Relaxed crystal structures

NaInO2 (P63/mmc), relaxed in r2SCAN:
{"group": "P6_3/mmc", "cell": {"a": 3.23, "c": 11.092}, "sites": [["In", "2a", 0, 0, 0], ["Na", "2c", "1/3", "2/3", 0.25], ["O", "4f", "1/3", "2/3", 0.6055]]}

NaYO2 (P63/mmc), relaxed in r2SCAN:
{"group": "P6_3/mmc", "cell": {"a": 3.391, "c": 11.257}, "sites": [["Y", "2a", 0, 0, 0], ["Na", "2c", "1/3", "2/3", 0.25], ["O", "4f", "1/3", "2/3", 0.6044]]}

KScO2 (P63/mmc), relaxed in r2SCAN:
{"group": "P6_3/mmc", "cell": {"a": 3.21, "c": 12.211}, "sites": [["Sc", "2a", 0, 0, 0], ["K", "2c", "1/3", "2/3", 0.25], ["O", "4f", "1/3", "2/3", 0.589]]}
